Relaxed point defects in AgSeNd2 (R-3m)

Each is one defect in a periodic cell, named by the atoms that it adds and removes. Nearby atoms may have rearranged, and its site needn't be the most stable one. Unless it was free, the lattice is the bulk crystal's, which may come from another functional.

One Ag vacancy (Ag11Nd24Se12), relaxed in r2SCAN+rVV10:
47
Lattice="-8.3697 2.4161 -7.2714 -2.0924 -8.4564 -7.2714 8.3697 4.8323 29.0858" pbc="T T T"
Nd -6.288 -6.042 -9.172
Nd -8.377 -2.425 -9.172
Ag -8.341 -4.816 -7.258
Ag -4.223 -4.767 -7.271
Ag -6.239 -1.274 -7.271
Nd -6.269 -3.619 -5.316
Se -2.095 -6.049 -3.668
Se -6.286 1.21 -3.668
Se -4.15 -2.396 -3.599
Nd -4.192 -4.846 -1.914
Nd -6.293 -1.207 -1.914
Nd -2.056 -1.187 -1.821
Ag -2.135 -3.658 0.007
Ag -4.235 -0.02 0.007
Nd 0.002 -2.377 1.806
Nd -2.057 1.19 1.806
Nd -4.201 -2.425 1.928
Se -0.01 -4.794 3.606
Se -2.071 -1.196 3.602
Se -4.157 2.388 3.606
Nd -2.092 -3.603 5.358
Nd -4.166 -0.01 5.358
Nd 0.015 0.008 5.356
Ag -0.005 -2.407 7.271
Ag -2.087 1.199 7.271
Nd -2.107 -1.217 9.187
Nd 2.073 -1.198 9.185
Nd -0.001 2.395 9.185
Se 2.065 -3.596 10.937
Se -0.021 -0.012 10.941
Se -2.082 3.586 10.937
Nd 2.108 1.217 12.615
Nd -0.035 -2.398 12.736
Nd -2.094 1.169 12.736
Ag 2.143 -1.188 14.536
Ag 0.042 2.45 14.536
Ag 4.185 2.416 14.543
Nd -0.037 -0.021 16.364
Nd 4.201 -0.001 16.457
Nd 2.1 3.638 16.457
Se 2.057 1.188 18.142
Se 4.194 -2.418 18.211
Se 0.003 4.841 18.211
Nd 4.177 2.411 19.859
Ag 6.248 3.607 21.801
Nd 6.284 1.217 23.715
Nd 4.196 4.834 23.715
